Relaxed structures from a DFT study of interstitial Ta at the 90° Shockley partial in Si (Fd-3m)

They can include metastable forms and reference structures, such as a clean host or a free molecule. Learned potentials proposed many of the starting structures, and made any amorphous part.

The defect in the dipole's cell (Si576Ta, charge -3), relaxed in r2SCAN:
577
Lattice="18.8602 -18.9094 0.0129 21.0645 18.9094 -0.0214 0 0 15.3992" pbc="T T T"
Si 19.636 -16.149 0.018
Si 21.826 -15.347 0.02
Si 21.733 -12.989 0.015
Si 17.289 -12.205 0.016
Si 23.919 -12.16 0.014
Si 10.532 -9.847 0.025
Si 17.247 -9.841 0.014
Si 23.888 -9.817 0.009
Si 19.471 -9.053 0.013
Si 19.499 -6.694 0.011
Si 26.111 -6.697 0
Si 8.257 -5.875 0.01
Si 15.055 -5.901 0.006
Si 21.725 -5.9 0.008
Si 28.326 -5.933 0.022
Si 28.365 -3.587 0.029
Si 15.159 -3.539 0.006
Si 21.826 -3.541 0.007
Si 3.678 -2.753 0.02
Si 17.425 -2.759 0.004
Si 24.058 -2.75 -0.001
Si 17.742 -0.414 0.012
Si 1.078 0.397 0.03
Si 20.274 2.747 0.004
Si 34.003 2.711 0.003
Si 7.346 2.794 0.002
Si 13.76 2.882 0.017
Si 29.321 3.385 -0.004
Si 36.217 3.539 -0.003
Si 15.971 3.592 0.005
Si 22.516 3.551 0.002
Si 16.028 5.929 0.009
Si 22.624 5.908 0.002
Si 18.238 6.703 0.002
Si 24.863 6.681 0.013
Si 31.613 6.69 -0.011
Si 18.254 9.05 0.004
Si 24.902 9.048 0.006
Si 11.644 9.057 -0.009
Si 13.851 9.819 0.025
Si 20.461 9.847 -0.001
Si 27.132 9.841 0.021
Si 20.422 12.203 -0.003
Si 27.102 12.214 0
Si 16.016 12.937 -0.01
Si 22.631 12.997 -0.004
Si 22.534 15.355 -0.007
Si 18.096 16.13 -0.011
Si 3.345 -0.394 0.081
Si 7.633 0.431 0.073
Si 13.821 12.153 0.058
Si 30.579 -2.85 0.159
Si 13.359 0.6 0.262
Si 31.116 -0.601 0.664
Si 11.146 0.611 1.257
Si 33.319 -0.591 1.665
Si 11.718 -3.429 1.808
Si 10.59 2.864 1.759
Si 16.312 -16.15 1.941
Si 18.514 -15.349 1.945
Si 18.414 -12.993 1.941
Si 25.024 -12.957 1.924
Si 13.945 -12.251 1.946
Si 20.621 -12.199 1.939
Si 13.873 -9.856 1.933
Si 20.582 -9.843 1.935
Si 27.182 -9.819 1.907
Si 16.116 -9.066 1.942
Si 29.403 -9.097 1.926
Si 9.421 -9.022 1.946
Si 22.791 -9.042 1.935
Si 29.391 -6.776 1.933
Si 16.151 -6.691 1.943
Si 22.811 -6.692 1.933
Si 9.428 -6.629 1.932
Si 18.395 -5.908 1.938
Si 25.027 -5.913 1.926
Si 11.678 -5.825 1.872
Si 25.107 -3.563 1.927
Si 4.832 -3.528 1.949
Si 18.501 -3.546 1.941
Si 33.736 -2.885 1.927
Si 14.05 -2.707 1.91
Si 20.746 -2.747 1.93
Si 27.556 -0.45 1.886
Si 21.037 -0.397 1.912
Si 23.301 0.398 1.862
Si 37.7 0.398 1.915
Si 16.986 2.748 1.937
Si 23.624 2.746 1.917
Si 4.077 2.764 1.935
Si 32.697 3.299 1.91
Si 19.208 3.544 1.932
Si 25.908 3.495 1.913
Si 6.23 3.61 1.907
Si 12.728 3.72 1.922
Si 19.309 5.897 1.929
Si 25.987 5.865 1.923
Si 32.789 5.892 1.94
Si 12.745 6.028 1.931
Si 14.962 6.729 1.934
Si 21.529 6.699 1.928
Si 8.345 6.767 1.862
Si 28.272 9.036 1.937
Si 14.958 9.058 1.945
Si 21.563 9.058 1.927
Si 17.158 9.841 1.929
Si 23.786 9.85 1.926
Si 17.115 12.184 1.927
Si 23.757 12.214 1.924
Si 19.307 12.986 1.922
Si 25.979 13.017 1.927
Si 19.205 15.337 1.915
Si 21.391 16.143 1.916
Si 21.074 18.502 1.926
Si 31.586 -6.01 2.02
Si 27.324 -2.802 1.955
Si 7.057 -2.701 1.958
Si 14.541 -0.384 2.008
Si 4.478 0.417 2.001
Si 16.755 0.396 1.962
Si 30.415 2.522 2.001
Ta 30.485 5.014 1.97
Si 28.211 6.662 1.968
Si 31.562 -3.684 2.09
Si 6.792 -0.335 2.108
Si 29.748 0.289 2.34
Si 11.246 -0.346 3.466
Si 34.246 0.339 3.679
Si 9.478 3.682 3.694
Si 26.081 -9.069 3.84
Si 12.786 -6.633 3.827
Si 24.047 -2.756 3.848
Si 10.66 -2.65 3.756
Si 24.272 -0.402 3.824
Si 36.556 -0.421 3.786
Si 1.098 0.404 3.847
Si 26.484 0.378 3.778
Si 33.962 2.707 3.816
Si 13.705 2.773 3.829
Si 22.529 3.546 3.845
Si 36.194 3.518 3.839
Si 9.455 6.007 3.765
Si 24.873 6.686 3.839
Si 24.917 9.061 3.844
Si 27.152 9.869 3.849
Si 20.414 12.194 3.848
Si 27.144 12.259 3.848
Si 22.621 12.987 3.847
Si 22.516 15.344 3.841
Si 18.101 16.142 3.839
Si 19.643 -16.146 3.87
Si 21.83 -15.341 3.871
Si 15.067 -13.027 3.883
Si 21.73 -12.991 3.864
Si 17.284 -12.218 3.868
Si 23.923 -12.192 3.858
Si 17.247 -9.853 3.862
Si 10.53 -9.844 3.865
Si 23.88 -9.849 3.856
Si 19.471 -9.061 3.86
Si 12.758 -9.026 3.852
Si 19.501 -6.701 3.859
Si 26.077 -6.74 3.851
Si 28.295 -6.042 3.855
Si 15.041 -5.873 3.867
Si 21.723 -5.902 3.857
Si 8.317 -5.797 3.868
Si 28.311 -3.734 3.864
Si 34.808 -3.615 3.874
Si 15.12 -3.5 3.872
Si 21.822 -3.547 3.853
Si 8.311 -3.384 3.857
Si 3.653 -2.762 3.866
Si 17.406 -2.745 3.868
Si 3.332 -0.402 3.872
Si 17.728 -0.401 3.924
Si 13.444 0.416 3.901
Si 19.989 0.398 3.874
Si 20.285 2.746 3.856
Si 26.99 2.703 3.861
Si 7.302 2.895 3.858
Si 15.922 3.544 3.859
Si 16.007 5.897 3.859
Si 22.633 5.908 3.85
Si 18.221 6.683 3.854
Si 31.62 6.697 3.889
Si 11.65 6.766 3.852
Si 18.245 9.033 3.85
Si 11.639 9.087 3.858
Si 13.858 9.81 3.877
Si 20.452 9.838 3.852
Si 13.836 12.134 3.908
Si 16.015 12.952 3.86
Si 30.449 -2.877 4.029
Si 29.301 3.43 4.016
Si 29.317 5.835 3.994
Si 7.709 0.604 4.125
Si 29.887 -0.631 4.553
Si 9.916 0.605 5.125
Si 27.667 -0.61 5.524
Si 10.457 2.85 5.627
Si 11.71 -3.438 5.741
Si 33.409 -0.443 5.71
Si 37.69 0.391 5.706
Si 8.358 6.748 5.715
Si 21.096 18.51 5.744
Si 16.294 -16.159 5.787
Si 18.502 -15.359 5.794
Si 18.41 -13 5.795
Si 25.023 -12.942 5.797
Si 13.926 -12.217 5.795
Si 20.618 -12.207 5.791
Si 20.575 -9.851 5.788
Si 13.897 -9.841 5.772
Si 27.189 -9.828 5.76
Si 16.13 -9.056 5.784
Si 22.783 -9.056 5.781
Si 29.398 -9.069 5.794
Si 9.424 -9.029 5.795
Si 16.163 -6.69 5.781
Si 22.798 -6.709 5.783
Si 29.388 -6.746 5.803
Si 9.427 -6.636 5.793
Si 31.596 -6.008 5.844
Si 18.403 -5.909 5.784
Si 25.01 -5.939 5.776
Si 11.673 -5.833 5.766
Si 18.512 -3.552 5.783
Si 25.064 -3.602 5.778
Si 4.818 -3.545 5.783
Si 27.276 -2.894 5.768
Si 33.699 -2.805 5.783
Si 7.028 -2.703 5.773
Si 14.013 -2.702 5.822
Si 20.756 -2.748 5.782
Si 21.055 -0.401 5.794
Si 4.319 0.411 5.823
Si 16.595 0.403 5.848
Si 23.285 0.411 5.773
Si 16.977 2.741 5.786
Si 4.08 2.776 5.783
Si 23.606 2.757 5.779
Si 19.206 3.54 5.778
Si 25.878 3.525 5.768
Si 32.841 3.502 5.777
Si 6.239 3.632 5.801
Si 12.675 3.574 5.755
Si 12.713 5.92 5.763
Si 19.309 5.896 5.779
Si 25.967 5.89 5.773
Si 32.774 5.872 5.775
Si 14.927 6.686 5.784
Si 21.531 6.692 5.776
Si 28.21 6.692 5.847
Si 14.941 9.027 5.799
Si 21.565 9.051 5.774
Si 28.257 9.076 5.787
Si 17.149 9.811 5.776
Si 23.789 9.838 5.771
Si 17.118 12.153 5.771
Si 23.753 12.203 5.769
Si 19.303 12.985 5.772
Si 25.972 13.001 5.772
Si 19.209 15.341 5.766
Si 21.397 16.146 5.768
Si 31.57 -3.686 5.898
Si 6.529 -0.369 5.885
Si 14.278 -0.345 5.948
Si 30.624 2.672 5.868
Si 31.232 0.367 6.175
Si 9.819 -0.371 7.313
Si 26.754 0.335 7.542
Si 10.413 -2.679 7.599
Si 24.433 -0.405 7.641
Si 34.506 0.367 7.599
Si 9.474 3.674 7.587
Si 9.447 5.997 7.641
Si 19.64 -16.148 7.719
Si 21.828 -15.345 7.72
Si 15.067 -13.002 7.719
Si 21.737 -12.988 7.716
Si 17.286 -12.207 7.72
Si 23.922 -12.159 7.713
Si 10.54 -9.869 7.717
Si 17.247 -9.842 7.714
Si 23.89 -9.816 7.709
Si 12.771 -9.059 7.7
Si 19.472 -9.053 7.712
Si 26.099 -9.036 7.686
Si 12.802 -6.676 7.677
Si 19.5 -6.694 7.713
Si 26.113 -6.695 7.701
Si 8.257 -5.872 7.716
Si 15.051 -5.904 7.708
Si 21.725 -5.898 7.709
Si 28.328 -5.931 7.722
Si 28.367 -3.584 7.729
Si 34.801 -3.643 7.685
Si 8.187 -3.5 7.703
Si 15.158 -3.543 7.708
Si 21.827 -3.54 7.71
Si 3.677 -2.752 7.721
Si 17.421 -2.759 7.708
Si 24.06 -2.747 7.701
Si 17.744 -0.416 7.715
Si 36.715 -0.415 7.663
Si 1.078 0.398 7.73
Si 19.97 0.404 7.697
Si 20.278 2.748 7.707
Si 27.021 2.695 7.659
Si 34.001 2.704 7.703
Si 7.346 2.795 7.702
Si 13.761 2.881 7.718
Si 29.329 3.422 7.728
Si 36.214 3.542 7.703
Si 15.971 3.593 7.707
Si 22.518 3.552 7.704
Si 29.371 5.818 7.727
Si 16.027 5.929 7.71
Si 22.63 5.907 7.705
Si 31.61 6.639 7.702
Si 11.654 6.733 7.683
Si 18.236 6.704 7.704
Si 24.871 6.685 7.705
Si 18.255 9.05 7.704
Si 11.644 9.057 7.691
Si 24.902 9.052 7.702
Si 13.852 9.817 7.725
Si 20.462 9.848 7.698
Si 27.131 9.843 7.719
Si 20.422 12.203 7.696
Si 27.104 12.217 7.706
Si 16.018 12.933 7.69
Si 22.63 12.996 7.695
Si 22.534 15.355 7.693
Si 18.096 16.13 7.69
Si 3.346 -0.393 7.782
Si 7.633 0.432 7.773
Si 13.822 12.15 7.758
Si 30.585 -2.86 7.857
Si 13.359 0.598 7.964
Si 31.125 -0.616 8.358
Si 11.146 0.611 8.957
Si 33.33 -0.612 9.36
Si 11.718 -3.434 9.507
Si 10.59 2.863 9.459
Si 16.318 -16.149 9.639
Si 18.519 -15.346 9.643
Si 18.419 -12.99 9.641
Si 25.026 -12.956 9.624
Si 13.889 -12.262 9.64
Si 20.625 -12.197 9.638
Si 13.881 -9.871 9.631
Si 20.585 -9.841 9.634
Si 27.182 -9.819 9.607
Si 16.116 -9.068 9.641
Si 29.403 -9.098 9.626
Si 9.427 -9.043 9.646
Si 22.793 -9.038 9.635
Si 29.391 -6.777 9.633
Si 16.151 -6.695 9.642
Si 22.816 -6.688 9.633
Si 9.429 -6.64 9.633
Si 18.392 -5.909 9.638
Si 25.032 -5.904 9.626
Si 11.676 -5.831 9.572
Si 25.117 -3.551 9.627
Si 18.5 -3.55 9.64
Si 33.737 -2.903 9.627
Si 14.046 -2.71 9.61
Si 20.742 -2.746 9.631
Si 21.039 -0.399 9.613
Si 27.595 -0.425 9.585
Si 23.301 0.401 9.563
Si 37.702 0.399 9.614
Si 16.989 2.747 9.637
Si 23.627 2.746 9.617
Si 4.079 2.766 9.634
Si 32.722 3.382 9.625
Si 19.209 3.547 9.632
Si 25.915 3.496 9.612
Si 6.232 3.611 9.606
Si 12.727 3.719 9.622
Si 32.716 5.797 9.626
Si 19.313 5.899 9.629
Si 25.995 5.87 9.62
Si 12.744 6.028 9.631
Si 14.96 6.729 9.635
Si 21.532 6.702 9.628
Si 8.345 6.767 9.562
Si 28.268 9.029 9.639
Si 14.958 9.057 9.646
Si 21.565 9.059 9.627
Si 17.159 9.839 9.629
Si 23.788 9.85 9.626
Si 17.116 12.181 9.627
Si 23.758 12.215 9.624
Si 19.308 12.985 9.623
Si 25.978 13.019 9.629
Si 19.206 15.336 9.615
Si 21.391 16.143 9.616
Si 21.076 18.502 9.626
Si 31.587 -6.017 9.72
Si 4.833 -3.526 9.65
Si 27.337 -2.783 9.656
Si 7.057 -2.697 9.658
Si 14.544 -0.387 9.707
Si 4.479 0.419 9.701
Si 16.754 0.397 9.662
Si 30.373 2.642 9.72
Si 28.254 6.628 9.66
Si 31.562 -3.692 9.79
Si 6.792 -0.332 9.809
Si 29.795 0.335 10.019
Si 11.247 -0.348 11.164
Si 34.242 0.332 11.377
Si 9.479 3.682 11.394
Si 26.082 -9.067 11.539
Si 12.765 -9.038 11.548
Si 26.078 -6.739 11.55
Si 12.782 -6.642 11.526
Si 24.049 -2.752 11.546
Si 10.658 -2.651 11.453
Si 24.278 -0.399 11.523
Si 36.556 -0.421 11.483
Si 1.098 0.406 11.546
Si 26.495 0.376 11.477
Si 33.976 2.7 11.524
Si 13.706 2.773 11.527
Si 22.529 3.546 11.542
Si 36.202 3.526 11.533
Si 22.638 5.906 11.546
Si 9.455 6.006 11.465
Si 24.878 6.688 11.542
Si 24.917 9.063 11.547
Si 20.414 12.194 11.548
Si 27.146 12.258 11.546
Si 22.621 12.987 11.547
Si 22.517 15.344 11.541
Si 18.099 16.141 11.537
Si 19.646 -16.145 11.567
Si 21.832 -15.34 11.57
Si 15.057 -13.017 11.56
Si 21.733 -12.99 11.563
Si 17.279 -12.219 11.562
Si 23.925 -12.191 11.558
Si 10.54 -9.875 11.569
Si 17.248 -9.855 11.56
Si 23.881 -9.848 11.556
Si 19.471 -9.062 11.559
Si 19.501 -6.702 11.557
Si 28.295 -6.04 11.554
Si 15.037 -5.879 11.564
Si 21.723 -5.901 11.555
Si 8.318 -5.797 11.563
Si 28.312 -3.732 11.562
Si 34.809 -3.622 11.576
Si 15.117 -3.507 11.569
Si 21.824 -3.546 11.55
Si 8.311 -3.384 11.553
Si 3.652 -2.759 11.565
Si 17.401 -2.748 11.564
Si 3.332 -0.4 11.571
Si 17.728 -0.405 11.621
Si 13.445 0.416 11.598
Si 19.986 0.398 11.571
Si 20.288 2.744 11.552
Si 26.984 2.702 11.575
Si 7.303 2.896 11.558
Si 15.922 3.545 11.557
Si 29.366 5.812 11.61
Si 16.007 5.897 11.558
Si 31.61 6.63 11.565
Si 18.221 6.684 11.552
Si 11.65 6.766 11.552
Si 18.246 9.033 11.55
Si 11.639 9.087 11.558
Si 13.858 9.81 11.578
Si 20.453 9.839 11.552
Si 27.152 9.866 11.554
Si 13.835 12.133 11.611
Si 16.016 12.947 11.56
Si 30.449 -2.875 11.724
Si 29.321 3.414 11.672
Si 7.711 0.606 11.825
Si 29.894 -0.623 12.229
Si 9.918 0.604 12.823
Si 27.677 -0.609 13.224
Si 10.458 2.849 13.326
Si 11.708 -3.44 13.437
Si 33.409 -0.445 13.411
Si 37.687 0.391 13.405
Si 8.358 6.748 13.415
Si 21.095 18.509 13.443
Si 16.296 -16.159 13.482
Si 18.503 -15.359 13.49
Si 18.41 -13 13.489
Si 25.023 -12.942 13.497
Si 13.924 -12.217 13.482
Si 20.617 -12.207 13.488
Si 20.574 -9.851 13.487
Si 13.897 -9.842 13.474
Si 27.189 -9.828 13.46
Si 16.13 -9.057 13.482
Si 22.783 -9.056 13.48
Si 29.398 -9.069 13.494
Si 9.426 -9.035 13.492
Si 16.162 -6.691 13.478
Si 22.798 -6.709 13.481
Si 29.387 -6.746 13.502
Si 9.426 -6.64 13.483
Si 31.593 -6.003 13.544
Si 18.402 -5.91 13.481
Si 25.01 -5.938 13.475
Si 11.671 -5.835 13.463
Si 18.511 -3.554 13.477
Si 25.066 -3.601 13.476
Si 4.818 -3.544 13.478
Si 27.278 -2.893 13.466
Si 33.696 -2.806 13.48
Si 7.028 -2.703 13.47
Si 14.011 -2.704 13.518
Si 20.755 -2.749 13.476
Si 21.055 -0.403 13.487
Si 4.319 0.412 13.522
Si 16.594 0.402 13.543
Si 23.285 0.41 13.471
Si 16.977 2.74 13.482
Si 4.08 2.776 13.483
Si 23.603 2.755 13.477
Si 19.205 3.539 13.473
Si 25.872 3.525 13.481
Si 32.847 3.502 13.477
Si 6.239 3.633 13.501
Si 12.675 3.574 13.453
Si 12.713 5.92 13.462
Si 19.31 5.895 13.474
Si 25.961 5.888 13.482
Si 32.771 5.87 13.492
Si 14.927 6.686 13.483
Si 21.532 6.692 13.471
Si 28.206 6.681 13.476
Si 14.941 9.027 13.499
Si 21.565 9.051 13.473
Si 28.259 9.067 13.491
Si 17.149 9.811 13.476
Si 23.789 9.838 13.475
Si 17.118 12.153 13.473
Si 23.754 12.202 13.469
Si 19.303 12.985 13.471
Si 25.972 13.002 13.469
Si 19.209 15.342 13.465
Si 21.397 16.146 13.466
Si 31.565 -3.68 13.599
Si 6.529 -0.369 13.583
Si 14.277 -0.345 13.644
Si 30.634 2.667 13.572
Si 31.227 0.361 13.866
Si 9.819 -0.371 15.011
Si 26.749 0.336 15.238
Si 10.411 -2.68 15.296
Si 24.432 -0.41 15.339
Si 34.504 0.372 15.299
Si 9.474 3.673 15.286
Si 9.447 5.996 15.341
Si 15.073 -13.009 15.4
Si 12.767 -9.052 15.398
Si 26.098 -9.037 15.385
Si 12.804 -6.67 15.376
Si 34.797 -3.637 15.386
Si 8.186 -3.503 15.398
Si 36.712 -0.415 15.363
Si 19.971 0.402 15.391
Si 27.019 2.696 15.37
Si 29.311 5.84 15.36
Si 11.654 6.734 15.382
